Relaxed structures: P2/c InNbO4(010) on P3221 SiO2(10-10)

1 cell of InNbO4(010) on 1 of SiO2(10-10), with [100] along [1-210]; the film is strained by +4.8% and +0.3% in the plane and −2.1% along its normal. The learned potential PET-MAD placed the film on the substrate, for up to three pairs of terminations. DFT then relaxed up to 6 Å on each side of the interface, with the rest of the substrate held and the rest of the film rigid, and the same atoms of each slab alone.

The interface (8 In, 8 Nb, 62 O and 15 Si atoms), relaxed in r2SCAN+rVV10:
93
Lattice="4.874 0 0 0 5.3827 0 0 0 57.6" pbc="T T F"
O 4.473 4.505 7.016
Si 4.843 3.753 8.267
O 4.135 2.419 8.809
O 1.075 4.196 9.363
O 2.128 1.178 9.953
Si 3.595 1.794 10.198
Si 1.16 5.38 10.474
O 4.555 0.599 10.705
O 3.562 2.972 11.301
O 1.696 4.76 11.858
Si 2.619 3.579 12.461
O 1.676 2.396 13.025
O 3.544 4.193 13.626
O 4.529 1.19 14.194
Si 1.132 1.794 14.42
Si 3.569 0 14.72
O 2.092 0.604 14.946
O 1.107 2.984 15.514
O 4.112 4.779 16.112
Si 0.173 3.588 16.681
O 4.112 2.398 17.249
O 1.107 4.193 17.847
O 2.092 1.19 18.415
Si 3.569 1.794 18.641
Si 1.132 0 18.941
O 4.529 0.604 19.167
O 3.544 2.984 19.735
O 1.675 4.779 20.333
Si 2.61 3.588 20.902
O 1.675 2.398 21.47
O 3.544 4.193 22.068
O 4.529 1.19 22.636
Si 1.132 1.794 22.862
Si 3.568 0.001 23.161
O 2.089 0.6 23.386
O 1.11 2.978 23.972
O 4.112 4.759 24.541
Si 0.084 3.51 25.104
O 3.996 2.262 25.5
O 0.886 4.02 26.415
O 2.774 0.368 26.99
Si 3.775 1.647 26.991
Si 1.34 5.176 27.432
O 0.358 1.078 27.472
O 3.279 2.882 27.883
O 1.251 4.606 29.019
O 3.561 0.747 29.643
In 2.512 2.803 29.709
Nb 0.039 0.011 30.479
O 1.144 1.704 30.781
O 4.022 3.678 30.888
O 1.329 4.28 31.985
O 4.136 0.942 32.188
Nb 0.265 2.654 32.466
In 2.658 5.304 33.299
O 1.55 1.834 33.59
O 3.873 3.459 33.612
O 3.856 0.742 34.981
O 1.513 4.501 34.983
In 2.685 2.622 35.299
Nb 0.247 5.314 36.126
O 1.279 1.607 36.519
O 4.09 3.634 36.52
O 4.088 0.944 37.731
O 1.279 4.298 37.732
Nb 0.246 2.622 38.125
In 2.683 5.313 38.953
O 1.514 1.811 39.269
O 3.856 3.434 39.27
O 3.856 0.742 40.646
O 1.513 4.501 40.648
In 2.685 2.622 40.964
Nb 0.247 5.314 41.791
O 1.279 1.607 42.184
O 4.09 3.634 42.186
O 4.088 0.944 43.396
O 1.279 4.298 43.397
Nb 0.246 2.622 43.79
In 2.683 5.313 44.618
O 1.514 1.811 44.934
O 3.856 3.434 44.935
O 3.852 0.747 46.289
O 1.516 4.498 46.292
In 2.684 2.621 46.643
Nb 0.247 5.316 47.408
O 1.293 1.568 47.845
O 4.077 3.67 47.847
O 4.066 1.008 49.033
O 1.291 4.242 49.037
Nb 0.233 2.63 49.555
In 2.674 5.325 50.045
O 1.411 1.61 50.59
O 3.934 3.648 50.592

The strained slab of P2/c InNbO4(010) alone (8 In, 8 Nb and 32 O atoms), relaxed in r2SCAN+rVV10:
48
Lattice="4.874 0 0 0 5.3827 0 0 0 34.56" pbc="T T F"
O 1.429 4.307 6.649
O 3.961 0.956 6.651
In 2.695 2.633 7.182
Nb 0.258 5.323 7.693
O 1.319 1.552 8.213
O 4.075 3.707 8.214
O 4.09 0.986 9.389
O 1.308 4.268 9.389
Nb 0.263 2.628 9.82
In 2.699 5.317 10.599
O 1.529 1.812 10.945
O 3.87 3.442 10.946
O 3.872 0.746 12.303
O 1.529 4.506 12.306
In 2.7 2.626 12.622
Nb 0.262 5.318 13.448
O 1.295 1.611 13.841
O 4.106 3.638 13.843
O 4.104 0.949 15.053
O 1.295 4.302 15.055
Nb 0.261 2.626 15.447
In 2.699 5.317 16.275
O 1.53 1.815 16.591
O 3.872 3.438 16.593
O 3.872 0.746 17.968
O 1.529 4.506 17.971
In 2.7 2.626 18.287
Nb 0.262 5.318 19.113
O 1.295 1.611 19.506
O 4.106 3.638 19.508
O 4.104 0.949 20.718
O 1.295 4.302 20.72
Nb 0.261 2.626 21.112
In 2.699 5.317 21.94
O 1.53 1.815 22.256
O 3.872 3.438 22.258
O 3.868 0.751 23.611
O 1.532 4.502 23.615
In 2.7 2.626 23.965
Nb 0.263 5.321 24.73
O 1.308 1.572 25.167
O 4.092 3.674 25.17
O 4.082 1.012 26.355
O 1.306 4.246 26.359
Nb 0.248 2.635 26.878
In 2.69 5.33 27.367
O 1.427 1.615 27.912
O 3.95 3.653 27.914

The interface (8 In, 8 Nb, 62 O and 15 Si atoms), relaxed in r2SCAN+rVV10:
93
Lattice="4.874 0 0 0 5.3827 0 0 0 56" pbc="T T F"
O 0.984 3.945 6.568
O 2.753 0.761 6.806
Si 1.468 5.165 7.357
Si 3.839 1.584 7.575
O 0.406 1.032 7.663
O 3.558 2.802 8.519
O 1.97 4.863 8.921
Si 2.636 3.586 9.616
O 1.626 2.469 10.191
O 3.572 4.16 10.803
O 4.532 1.18 11.326
Si 1.129 1.802 11.571
Si 3.569 0 11.872
O 2.092 0.604 12.098
O 1.107 2.984 12.666
O 4.112 4.779 13.264
Si 0.173 3.588 13.832
O 4.112 2.398 14.4
O 1.107 4.193 14.998
O 2.092 1.19 15.567
Si 3.569 1.794 15.793
Si 1.132 0 16.093
O 4.529 0.604 16.319
O 3.544 2.984 16.887
O 1.675 4.779 17.485
Si 2.61 3.588 18.053
O 1.675 2.398 18.621
O 3.544 4.193 19.219
O 4.529 1.19 19.788
Si 1.132 1.794 20.014
Si 3.569 0 20.314
O 2.092 0.604 20.54
O 1.107 2.984 21.108
O 4.123 4.787 21.705
Si 0.179 3.594 22.277
O 4.108 2.425 22.862
O 1.12 4.18 23.446
O 2.079 1.193 23.932
Si 3.552 1.783 24.229
Si 1.132 0.022 24.507
O 4.509 0.576 24.717
O 3.461 2.917 25.385
O 1.733 4.822 25.892
Si 2.302 3.403 26.406
O 1.214 2.251 26.659
O 2.917 3.628 27.93
O 0.379 5.091 28.29
In 1.405 1.498 28.508
Nb 4.023 4.318 29.324
O 2.902 0.632 29.644
O 0.084 2.611 29.71
O 2.821 3.268 30.877
O 0.032 5.322 30.959
Nb 3.844 1.621 31.299
In 1.441 4.279 32.14
O 2.584 0.79 32.437
O 0.246 2.417 32.447
O 2.596 3.471 33.818
O 0.254 5.094 33.82
In 1.425 1.591 34.136
Nb 3.861 4.282 34.963
O 2.83 0.579 35.357
O 0.02 2.606 35.355
O 2.829 3.269 36.568
O 0.019 5.298 36.569
Nb 3.86 1.591 36.962
In 1.423 4.282 37.79
O 2.596 0.779 38.107
O 0.255 2.402 38.105
O 2.596 3.471 39.483
O 0.254 5.094 39.485
In 1.425 1.591 39.801
Nb 3.861 4.282 40.628
O 2.83 0.579 41.023
O 0.02 2.606 41.02
O 2.829 3.269 42.233
O 0.019 5.298 42.234
Nb 3.86 1.591 42.627
In 1.423 4.282 43.455
O 2.596 0.779 43.772
O 0.255 2.402 43.77
O 2.593 3.466 45.126
O 0.256 5.098 45.129
In 1.425 1.592 45.479
Nb 3.862 4.279 46.245
O 2.817 0.543 46.684
O 0.033 2.645 46.682
O 2.806 3.205 47.87
O 0.031 5.354 47.874
Nb 3.847 1.583 48.392
In 1.415 4.27 48.882
O 2.675 0.565 49.428
O 0.151 2.603 49.427
